Relaxed structures from a DFT study of an O vacancy near the interface of amorphous HfO2 on amorphous InGaZnO4

They can include metastable forms and reference structures, such as a clean host or a free molecule. Learned potentials proposed many of the starting structures, and made any amorphous part.

A reaction's end (Ga20H2Hf40In20O159Zn20), relaxed in r2SCAN:
261
Lattice="11 0 0 0 11 0 0 0 26.3517" pbc="T T T"
O 7.871 1.045 0.059
O 6.083 8.396 0.088
In 1.783 9.452 0.262
O 4.363 5.758 0.443
O 5.225 0.093 0.473
Ga 0.897 4.377 0.708
O 3.463 8.332 0.697
In 9.524 2.191 0.886
O 0.31 7.989 0.931
Zn 5.231 2.039 1.015
O 10.417 5.636 0.963
O 7.64 9.789 1.533
Zn 7.017 7.55 1.601
O 7.201 5.467 1.706
In 4.864 9.602 1.845
In 9.728 9.617 1.831
O 0.766 10.342 1.876
In 1.911 1.113 1.973
O 0.791 2.905 2.008
O 1.875 5.396 1.984
Zn 7.281 0.618 2.063
In 3.634 6.657 2.227
O 3.711 2.2 2.265
O 6.66 2.459 2.339
Ga 9.002 5.536 2.287
O 8.855 7.502 2.264
Ga 0.628 6.795 2.359
O 9.273 0.875 2.632
O 9.239 3.686 2.668
O 5.39 7.781 2.786
Zn 2.962 3.833 2.898
Zn 6.182 4.234 2.873
O 3.218 10.469 2.864
O 1.935 7.852 3.101
O 5.872 10.897 3.407
O 4.53 4.933 3.472
O 10.485 5.985 3.642
Ga 1.61 9.635 3.583
Zn 4.25 0.957 3.754
Zn 8.143 2.487 3.85
In 0.126 3.902 3.805
O 10.349 9.342 3.914
O 1.239 0.666 4.116
O 7.71 6.022 4.516
In 9.171 7.645 4.513
In 10.205 0.426 4.593
O 2.019 4.034 4.604
In 5.817 7.222 4.752
Ga 6.865 10.411 4.849
O 3.686 6.872 4.929
O 6.776 3.303 5.042
O 7.327 8.684 4.978
O 8.184 0.722 5.23
O 10.217 2.678 5.204
O 3.75 1.741 5.431
O 2.059 9.457 5.443
In 3.67 4.857 5.551
Ga 7.29 4.849 5.877
In 2.024 0.651 6.109
Zn 5.436 2.203 6.083
Ga 3.011 8.043 6.128
O 5.993 0.112 6.335
O 5.666 5.654 6.305
O 9.935 7.552 6.482
O 10.964 10.777 6.503
O 4.772 8.498 6.713
Zn 0.404 8.833 6.779
Ga 10.64 3.087 6.952
Ga 7.742 1.006 7.091
O 0.088 4.799 7.436
O 8.35 4.921 7.39
O 1.845 7.461 7.41
Ga 4.886 10.169 7.474
O 1.001 1.953 7.624
O 3.309 4.526 7.575
Ga 9.773 6.129 7.589
O 6.468 2.272 7.716
Zn 5.56 6.989 7.735
O 3.145 10.737 7.717
O 9.196 2.195 7.77
Zn 1.761 5.633 8.089
O 8.46 10.618 8.073
In 10.4 0.42 8.45
O 7.202 7.287 8.693
O 0.595 9.559 8.843
In 7.8 3.49 8.927
O 5.749 10.43 9.053
Zn 2.022 2.291 9.182
Ga 4.207 4.545 9.267
O 4.514 6.458 9.263
O 10.257 6.7 9.334
In 7.561 9.21 9.262
Ga 2.38 10.009 9.264
Zn 5.5 1.406 9.45
O 3.932 2.688 9.561
O 6.098 4.488 10.013
O 3.642 8.917 10.015
O 2.404 5.402 10.11
Ga 10.895 8.356 10.079
O 2.15 0.478 10.297
O 7.177 1.974 10.285
O 10.088 0.943 10.422
Ga 3.152 7.149 10.543
O 9.039 3.978 10.575
In 6.328 6.606 10.56
O 9.269 9.052 10.611
Ga 9.634 5.705 10.778
O 1.333 2.765 10.96
O 1.39 7.909 11.075
O 6.488 8.783 11.096
Ga 4.919 9.849 11.119
O 5.059 0.679 11.319
In 8.303 0.649 11.368
Zn 0.643 0.602 11.569
In 3.385 1.841 11.587
Ga 1.702 4.422 11.64
O 8.18 6.435 11.619
Zn 6.745 3.329 11.711
O 0.001 5.229 11.908
O 4.539 6.751 11.882
O 3.485 3.92 12.154
In 9.868 3.221 12.43
In 8.568 8.442 12.554
O 0.276 9.943 12.57
O 4.234 9.42 12.8
O 7.923 2.162 12.895
Ga 4.455 5.234 12.889
Ga 1.048 8.317 12.966
O 8.06 10.496 13.032
O 6.176 4.523 13.143
O 10.765 1.543 13.197
O 2.635 1.001 13.332
O 2.004 6.685 13.446
O 10.378 7.481 13.366
Zn 5.511 8.252 13.508
O 1.156 3.905 13.588
Zn 7.755 5.776 13.706
O 7.207 7.607 13.843
O 9.377 4.585 13.975
Zn 10.268 10.705 13.964
Hf 0.207 5.714 14.123
Zn 3.266 10.311 14.168
Hf 1.413 2.111 14.461
Hf 7.413 0.956 14.629
O 4.247 5.512 14.72
O 1.839 8.848 14.746
O 5.643 2.245 15.059
Hf 2.972 7.125 15.274
O 4.695 8.206 15.338
Hf 5.656 4.223 15.392
O 8.964 10.871 15.396
O 0.665 0.302 15.527
O 8.417 2.341 15.73
O 7.33 5.186 15.67
O 6.082 10.818 15.73
O 2.865 2.61 15.839
O 1.622 5.645 15.816
O 0.076 2.781 15.925
O 10.17 6.001 15.905
O 3.344 10.719 16.075
Hf 9.168 4.25 16.193
Hf 4.506 1.26 16.518
Hf 9.996 1.142 16.587
Hf 1.293 9.72 16.727
Hf 5.815 9.035 16.795
O 7.484 8.03 16.932
O 2.375 7.833 17.144
O 10.781 8.249 17.119
O 5.363 4.26 17.327
Hf 0.565 6.397 17.427
Hf 1.741 3.331 17.468
O 10.855 4.315 17.652
O 10.465 10.584 17.831
O 5.057 7.39 17.923
O 5.823 1.446 18.036
O 8.282 4.599 17.964
Hf 6.723 6.096 18.14
Hf 9.021 8.737 18.141
O 9.306 1.957 18.312
O 3.445 2.271 18.263
O 2.249 10.23 18.368
O 2.09 5.13 18.529
O 1.005 1.935 18.622
O 5.078 9.894 18.558
O 7.933 10.377 18.559
Hf 3.517 8.472 19.033
Hf 5.19 3.199 19.141
O 8.089 7.166 19.198
Hf 9.792 3.761 19.305
O 10.555 6.119 19.299
Hf 9.647 0.398 19.654
Hf 2.52 0.819 19.686
O 5.821 5.277 19.694
O 1.643 7.757 19.707
Hf 6.274 0.231 19.754
O 9.966 8.914 19.976
O 6.812 2.483 20.154
Hf 1.352 5.744 20.334
O 4.523 1.242 20.371
O 0.5 0.156 20.606
O 8.624 4.763 20.57
O 0.402 4.008 20.691
O 4.232 7.576 20.687
O 2.922 9.89 20.677
O 9.665 2.183 20.774
O 4.152 3.816 20.782
O 8.068 0.16 20.915
Hf 9.228 6.685 20.91
Hf 0.773 9.108 21.082
O 2.243 1.999 21.368
O 5.948 9.913 21.48
Hf 4.666 5.699 21.583
Hf 7.496 3.511 21.728
O 0.128 6.98 21.73
Hf 0.359 2.23 21.883
O 7.879 7.831 21.853
O 2.515 5.856 21.956
Hf 4.095 2.326 22.314
O 6.512 5.202 22.274
Hf 4.151 9.222 22.299
Hf 7.882 9.779 22.395
O 10.058 9.625 22.525
O 2.001 8.613 22.712
O 3.993 0.223 22.855
O 6.129 2.407 22.873
O 8.96 5.686 22.909
O 5.102 7.399 23.111
O 4.154 4.303 23.204
O 8.67 2.901 23.259
Hf 1.474 6.808 23.408
O 0.601 0.839 23.468
O 0.379 3.416 23.507
Hf 7.223 6.723 23.561
O 8.505 0.143 24.016
O 7.329 8.751 24.137
O 3.241 2.142 24.25
Hf 9.685 4.388 24.347
H 10.945 8.204 24.37
Hf 10.377 10.436 24.37
O 3.992 9.301 24.533
O 6.112 0.295 24.556
Hf 7.281 1.997 24.59
O 0.12 5.913 24.709
O 2.939 6.371 24.683
Hf 4.12 0.284 24.89
O 5.863 5.817 24.886
Hf 1.213 2.075 25.037
H 1.244 9.65 24.97
Hf 4.029 4.368 25.174
O 8.423 6.285 25.322
Hf 4.562 7.434 25.341
O 8.242 3.574 25.645
O 5.551 3.031 25.713
Hf 10.074 7.242 25.84
Hf 7.267 10.035 25.793
O 10.771 0.841 25.918
O 10.75 3.369 25.947
O 9.368 9.284 25.925
O 2.271 3.734 25.985
O 2.468 0.639 26.228
Zn 6.919 4.894 26.239

A reaction's end (Ga20Hf40In20O159Zn20), relaxed in r2SCAN:
259
Lattice="11 0 0 0 11 0 0 0 26.3517" pbc="T T T"
O 7.888 1.035 0.043
O 6.065 8.385 0.11
O 4.377 5.724 0.433
O 5.219 0.06 0.463
Ga 0.875 4.372 0.728
O 3.392 8.284 0.652
In 9.521 2.223 0.886
O 10.288 5.53 0.884
Zn 5.23 2.012 0.999
O 0.118 7.922 1.205
O 7.712 9.771 1.489
Zn 6.952 7.506 1.628
O 7.146 5.408 1.72
In 4.76 9.561 1.804
O 0.825 10.246 1.8
In 1.893 1.03 1.869
In 9.767 9.62 1.862
O 0.77 2.864 1.975
O 1.813 5.398 2.001
Zn 7.287 0.575 2.056
O 3.671 2.166 2.204
In 3.621 6.614 2.187
Ga 8.957 5.502 2.289
O 8.751 7.432 2.305
O 6.628 2.405 2.35
O 9.279 0.862 2.628
Ga 0.657 6.8 2.561
O 9.211 3.651 2.671
O 5.335 7.766 2.792
Zn 2.932 3.772 2.902
Zn 6.149 4.181 2.9
O 3.227 10.484 2.88
O 2.012 7.829 3.182
O 5.868 10.855 3.37
O 4.485 4.891 3.467
Ga 1.643 9.635 3.542
Zn 4.265 0.966 3.716
O 10.445 5.926 3.671
In 0.096 3.833 3.79
Zn 8.121 2.438 3.85
O 10.311 9.305 3.93
O 1.213 0.633 4.079
O 7.66 5.993 4.531
In 9.102 7.624 4.515
In 10.19 0.392 4.594
O 1.981 4.005 4.592
In 5.772 7.181 4.755
Ga 6.826 10.384 4.836
O 6.756 3.275 5.029
O 3.669 6.813 4.982
O 7.271 8.654 5
O 8.16 0.689 5.219
O 10.194 2.638 5.207
O 3.736 1.756 5.393
O 2.052 9.45 5.432
In 3.641 4.797 5.559
Ga 7.261 4.813 5.888
In 2.015 0.632 6.074
Zn 5.42 2.174 6.078
Ga 2.983 8.025 6.127
O 5.963 0.098 6.321
O 5.636 5.596 6.328
O 9.908 7.535 6.471
O 10.952 10.76 6.498
O 4.743 8.479 6.722
Zn 0.379 8.819 6.754
Ga 10.631 3.068 6.947
Ga 7.732 0.985 7.078
O 0.071 4.782 7.431
O 8.336 4.899 7.388
O 1.808 7.453 7.409
Ga 4.867 10.152 7.469
O 0.994 1.934 7.611
O 3.268 4.49 7.586
Ga 9.757 6.111 7.577
O 6.46 2.252 7.707
Zn 5.543 6.968 7.723
O 3.133 10.742 7.707
O 9.185 2.176 7.765
Zn 1.74 5.627 8.087
O 8.45 10.603 8.065
In 10.392 0.407 8.444
O 7.187 7.273 8.683
O 0.583 9.555 8.836
In 7.793 3.471 8.921
O 5.739 10.415 9.044
Zn 2.023 2.277 9.163
Ga 2.368 10.002 9.249
Ga 4.195 4.53 9.26
O 4.501 6.439 9.255
O 10.244 6.688 9.324
In 7.55 9.195 9.252
Zn 5.495 1.39 9.441
O 3.93 2.671 9.556
O 6.091 4.473 10.007
O 3.633 8.905 9.998
O 2.391 5.395 10.107
Ga 10.886 8.344 10.062
O 2.149 0.466 10.293
O 7.169 1.961 10.281
O 10.078 0.94 10.417
In 6.321 6.592 10.548
Ga 3.143 7.14 10.533
O 9.025 3.969 10.573
O 9.262 9.045 10.601
Ga 9.627 5.695 10.77
O 1.331 2.753 10.948
O 1.382 7.906 11.061
O 6.481 8.772 11.09
Ga 4.909 9.837 11.102
O 5.058 0.664 11.314
In 8.294 0.636 11.362
Zn 0.638 0.604 11.556
In 3.384 1.829 11.577
Ga 1.701 4.408 11.63
O 8.175 6.427 11.613
Zn 6.743 3.324 11.701
O 10.997 5.216 11.898
O 4.537 6.743 11.872
O 3.487 3.911 12.14
In 9.863 3.213 12.42
In 8.566 8.437 12.544
O 0.28 9.95 12.566
O 4.221 9.405 12.785
O 7.922 2.156 12.89
Ga 4.453 5.225 12.879
Ga 1.051 8.324 12.95
O 8.068 10.492 13.034
O 6.176 4.518 13.136
O 10.771 1.546 13.199
O 2.645 1.006 13.335
O 10.381 7.482 13.346
O 2.01 6.696 13.428
Zn 5.511 8.243 13.486
O 1.169 3.908 13.581
Zn 7.756 5.773 13.689
O 7.208 7.605 13.839
O 9.383 4.581 13.967
Zn 10.27 10.704 13.96
Hf 0.214 5.72 14.101
Zn 3.272 10.311 14.156
Hf 1.418 2.115 14.454
Hf 7.422 0.96 14.627
O 4.249 5.514 14.709
O 1.842 8.854 14.74
O 5.65 2.25 15.062
Hf 2.98 7.138 15.257
O 4.709 8.209 15.327
Hf 5.662 4.23 15.385
O 8.971 10.874 15.398
O 0.67 0.304 15.53
O 8.428 2.345 15.73
O 7.339 5.19 15.657
O 6.091 10.823 15.727
O 2.87 2.607 15.841
O 1.627 5.663 15.789
O 0.087 2.777 15.927
O 10.175 6.013 15.883
O 3.355 10.718 16.066
Hf 9.179 4.256 16.174
Hf 4.515 1.26 16.518
Hf 10.004 1.142 16.587
Hf 1.316 9.731 16.727
Hf 5.832 9.038 16.782
O 7.515 8.056 16.944
O 2.388 7.845 17.134
O 10.789 8.267 17.124
O 5.379 4.268 17.322
Hf 0.568 6.407 17.395
Hf 1.754 3.329 17.469
O 10.872 4.332 17.632
O 8.301 4.62 17.95
O 5.078 7.4 17.912
O 10.487 10.6 17.852
O 5.846 1.448 18.031
Hf 6.75 6.116 18.136
Hf 9.045 8.753 18.168
O 9.33 1.981 18.315
O 3.465 2.272 18.263
O 2.279 10.253 18.366
O 2.111 5.146 18.491
O 1.02 1.949 18.646
O 5.114 9.904 18.553
O 7.971 10.404 18.582
Hf 3.54 8.494 19.024
Hf 5.223 3.2 19.125
O 8.108 7.182 19.207
Hf 9.809 3.792 19.287
O 10.576 6.147 19.276
Hf 9.684 0.439 19.665
Hf 2.537 0.829 19.704
O 5.85 5.289 19.683
O 1.668 7.788 19.709
Hf 6.314 0.247 19.752
O 9.978 8.911 20.028
O 6.848 2.475 20.145
Hf 1.389 5.776 20.29
O 4.547 1.238 20.369
O 0.51 0.153 20.628
O 8.644 4.786 20.556
O 0.43 4.047 20.65
O 4.268 7.597 20.668
O 2.944 9.902 20.685
O 9.675 2.236 20.796
O 4.191 3.809 20.759
O 8.127 0.163 20.943
Hf 9.267 6.698 20.916
Hf 0.791 9.115 21.111
O 2.259 2.022 21.38
O 5.993 9.926 21.485
Hf 4.72 5.7 21.553
Hf 7.56 3.499 21.723
O 0.179 6.965 21.723
Hf 0.384 2.342 21.894
O 2.575 5.83 21.899
O 7.907 7.836 21.855
Hf 4.136 2.336 22.298
O 6.558 5.189 22.263
Hf 4.195 9.219 22.285
Hf 7.904 9.768 22.399
O 2.062 8.58 22.71
O 10.173 9.52 22.68
O 3.995 0.229 22.851
O 6.176 2.406 22.855
O 8.987 5.705 22.893
O 5.12 7.372 23.077
O 4.207 4.303 23.169
O 8.71 2.952 23.303
Hf 1.577 6.779 23.356
O 0.578 0.94 23.473
O 0.429 3.569 23.483
Hf 7.229 6.721 23.553
O 8.501 0.174 23.976
O 7.268 8.768 24.119
O 3.288 2.196 24.244
Hf 9.688 4.46 24.375
Hf 10.349 10.572 24.415
O 4.038 9.283 24.503
O 6.115 0.325 24.568
Hf 7.282 2.024 24.609
O 0.072 6.216 24.656
O 2.993 6.29 24.65
Hf 4.118 0.27 24.876
O 5.873 5.812 24.881
Hf 1.262 2.123 25.039
Hf 4.042 4.349 25.141
O 8.415 6.283 25.304
Hf 4.565 7.417 25.347
O 5.587 3.032 25.713
O 8.267 3.584 25.681
O 9.359 9.23 25.82
Hf 7.245 10.024 25.793
O 10.78 3.389 25.893
O 10.793 0.889 25.959
O 2.28 3.768 25.998
Hf 10.024 7.229 26.001
O 2.445 0.647 26.122
Zn 6.888 4.866 26.253
In 1.588 9.233 26.268

A reaction's end (Ga20H2Hf40In20O159Zn20), relaxed in HSE06:
261
Lattice="11 0 0 0 11 0 0 0 26.3517" pbc="T T T"
O 7.888 1.039 0.054
O 6.076 8.4 0.116
O 4.369 5.756 0.429
O 5.211 0.068 0.476
O 3.392 8.31 0.647
Ga 0.886 4.389 0.724
In 9.507 2.229 0.893
O 10.317 5.568 0.887
Zn 5.234 2.017 1.017
O 0.079 7.944 1.188
O 7.726 9.775 1.493
Zn 6.956 7.511 1.641
O 7.163 5.415 1.721
In 4.758 9.571 1.806
O 0.815 10.258 1.798
In 1.893 1.032 1.875
In 9.763 9.604 1.869
O 0.826 2.891 1.998
O 1.824 5.423 1.983
Zn 7.29 0.576 2.07
O 3.666 2.158 2.213
In 3.612 6.63 2.184
Ga 8.978 5.515 2.269
O 6.63 2.416 2.366
O 8.739 7.433 2.36
Ga 0.635 6.799 2.524
O 9.272 0.889 2.641
O 9.232 3.663 2.652
O 5.322 7.775 2.786
Zn 2.923 3.775 2.896
Zn 6.155 4.2 2.91
O 3.221 10.48 2.871
O 1.986 7.836 3.149
O 5.87 10.85 3.379
O 4.476 4.903 3.461
Ga 1.641 9.636 3.533
Zn 4.255 0.955 3.719
O 10.453 5.922 3.661
In 0.102 3.844 3.791
Zn 8.137 2.455 3.85
O 10.281 9.312 3.931
O 1.204 0.618 4.083
In 9.085 7.621 4.523
In 10.186 0.385 4.593
O 1.983 4.024 4.593
O 7.642 5.997 4.558
In 5.773 7.182 4.742
Ga 6.827 10.383 4.845
O 6.764 3.277 5.046
O 3.675 6.847 4.966
O 7.254 8.651 5.002
O 8.166 0.673 5.235
O 10.202 2.644 5.199
O 3.737 1.707 5.412
O 2.042 9.447 5.419
In 3.62 4.848 5.545
Ga 7.24 4.82 5.906
In 2.008 0.615 6.072
Zn 5.424 2.164 6.08
Ga 2.983 8.042 6.123
O 5.969 0.092 6.331
O 5.617 5.614 6.319
O 9.897 7.509 6.465
O 10.945 10.752 6.497
O 4.727 8.489 6.733
Zn 0.368 8.803 6.741
Ga 10.63 3.05 6.944
Ga 7.73 0.976 7.086
O 0.056 4.765 7.434
O 8.312 4.897 7.41
O 1.8 7.441 7.377
Ga 4.86 10.159 7.472
O 0.989 1.919 7.603
O 3.277 4.513 7.567
Ga 9.748 6.093 7.579
O 6.466 2.242 7.717
Zn 5.526 6.978 7.726
O 3.118 10.722 7.704
O 9.185 2.171 7.77
Zn 1.732 5.62 8.074
O 8.44 10.599 8.082
In 10.381 0.387 8.434
O 7.155 7.298 8.699
O 0.577 9.54 8.839
In 7.789 3.457 8.931
O 5.728 10.415 9.044
Zn 2.024 2.26 9.157
Ga 4.187 4.54 9.252
O 4.488 6.441 9.262
O 10.22 6.666 9.329
In 7.535 9.205 9.269
Ga 2.357 10 9.252
Zn 5.492 1.391 9.456
O 3.924 2.69 9.555
O 6.09 4.487 10.003
O 3.609 8.91 10.023
O 2.381 5.398 10.108
Ga 10.876 8.325 10.053
O 2.14 0.47 10.283
O 7.162 1.965 10.301
O 10.072 0.908 10.4
In 6.304 6.604 10.546
Ga 3.135 7.137 10.542
O 8.988 3.963 10.617
O 9.256 9.018 10.597
Ga 9.6 5.69 10.783
O 1.341 2.752 10.945
O 1.365 7.897 11.062
O 6.467 8.783 11.093
Ga 4.894 9.84 11.114
O 5.017 0.667 11.306
In 8.313 0.682 11.383
Zn 0.63 0.615 11.55
In 3.367 1.847 11.57
Ga 1.688 4.409 11.621
O 8.15 6.432 11.615
Zn 6.763 3.367 11.702
O 10.981 5.21 11.899
O 4.526 6.737 11.868
O 3.465 3.919 12.159
In 9.852 3.244 12.47
In 8.562 8.451 12.531
O 0.292 9.965 12.577
O 4.232 9.421 12.805
O 7.922 2.177 12.909
Ga 4.44 5.231 12.886
Ga 1.035 8.331 12.945
O 8.088 10.514 13.025
O 10.765 1.571 13.196
O 6.162 4.534 13.156
O 2.638 1.034 13.331
O 10.371 7.492 13.339
O 1.997 6.72 13.44
Zn 5.526 8.284 13.522
O 1.146 3.922 13.591
Zn 7.741 5.803 13.706
O 7.226 7.643 13.841
O 9.376 4.612 13.986
Zn 10.271 10.727 13.961
Hf 0.214 5.739 14.107
Zn 3.249 10.335 14.151
Hf 1.414 2.129 14.462
Hf 7.423 0.98 14.643
O 4.244 5.533 14.714
O 1.836 8.869 14.752
O 5.652 2.272 15.093
Hf 2.976 7.163 15.263
Hf 5.655 4.253 15.398
O 4.714 8.218 15.353
O 8.966 10.9 15.402
O 0.663 0.32 15.53
O 8.437 2.364 15.739
O 7.336 5.202 15.667
O 6.087 10.839 15.737
O 2.866 2.621 15.849
O 1.626 5.692 15.793
O 0.097 2.789 15.946
O 10.182 6.024 15.893
O 3.343 10.745 16.067
Hf 9.173 4.279 16.185
Hf 4.512 1.272 16.531
Hf 10.005 1.156 16.594
Hf 1.323 9.747 16.732
Hf 5.838 9.051 16.804
O 7.511 8.054 16.969
O 2.389 7.862 17.144
O 10.796 8.277 17.131
O 5.39 4.304 17.338
Hf 0.571 6.418 17.4
Hf 1.752 3.341 17.477
O 10.867 4.344 17.647
O 10.494 10.611 17.843
O 5.086 7.424 17.937
O 5.849 1.469 18.042
O 8.303 4.632 17.962
Hf 6.75 6.132 18.155
Hf 9.053 8.762 18.174
O 9.336 1.97 18.329
O 3.473 2.293 18.264
O 2.288 10.261 18.375
O 2.098 5.162 18.5
O 5.109 9.925 18.556
O 7.97 10.405 18.578
O 1.034 1.968 18.657
Hf 3.537 8.51 19.043
Hf 5.23 3.217 19.136
O 8.121 7.197 19.227
Hf 9.81 3.771 19.293
O 10.579 6.175 19.29
Hf 6.316 0.266 19.749
Hf 9.696 0.416 19.677
Hf 2.545 0.841 19.708
O 5.851 5.308 19.701
O 1.674 7.797 19.727
O 9.999 8.994 20.012
O 6.846 2.494 20.163
Hf 1.377 5.789 20.297
O 4.552 1.25 20.373
O 0.544 0.184 20.631
O 8.649 4.771 20.56
O 0.419 4.056 20.662
O 4.263 7.61 20.689
O 2.945 9.911 20.695
O 9.697 2.217 20.798
O 4.213 3.82 20.777
O 8.113 0.175 20.931
Hf 9.262 6.673 20.915
Hf 0.801 9.141 21.121
O 2.279 2.042 21.381
O 5.995 9.934 21.489
Hf 4.723 5.711 21.57
Hf 7.551 3.515 21.746
O 0.169 6.986 21.738
Hf 0.401 2.325 21.888
O 2.57 5.828 21.901
O 7.958 7.853 21.881
Hf 4.145 2.343 22.309
O 6.567 5.215 22.273
Hf 4.196 9.223 22.294
Hf 7.888 9.796 22.398
O 10.175 9.644 22.637
O 2.059 8.577 22.716
O 4.003 0.235 22.859
O 6.177 2.419 22.87
O 8.993 5.676 22.902
O 5.145 7.385 23.085
O 4.216 4.312 23.179
O 8.695 2.951 23.316
Hf 1.596 6.766 23.366
O 0.606 0.946 23.484
O 0.424 3.53 23.496
Hf 7.237 6.736 23.568
H 9.761 7.357 23.746
H 9.842 8.109 23.793
O 8.483 0.198 23.98
O 7.278 8.785 24.123
O 3.303 2.197 24.259
Hf 9.708 4.433 24.393
Hf 10.337 10.629 24.426
O 4.036 9.288 24.5
O 6.111 0.334 24.587
Hf 7.275 2.028 24.623
O 3.028 6.305 24.635
O 0.169 6.077 24.709
Hf 4.117 0.272 24.884
O 5.896 5.834 24.898
Hf 1.275 2.139 25.044
Hf 4.053 4.372 25.15
O 8.453 6.265 25.318
Hf 4.578 7.437 25.361
O 5.594 3.061 25.736
O 8.286 3.567 25.698
O 9.368 9.272 25.823
Hf 7.259 10.033 25.802
O 10.788 3.382 25.926
Hf 10.074 7.248 25.926
O 10.792 0.912 25.958
O 2.288 3.784 25.99
O 2.434 0.633 26.124
Zn 6.913 4.862 26.256
In 1.585 9.247 26.284
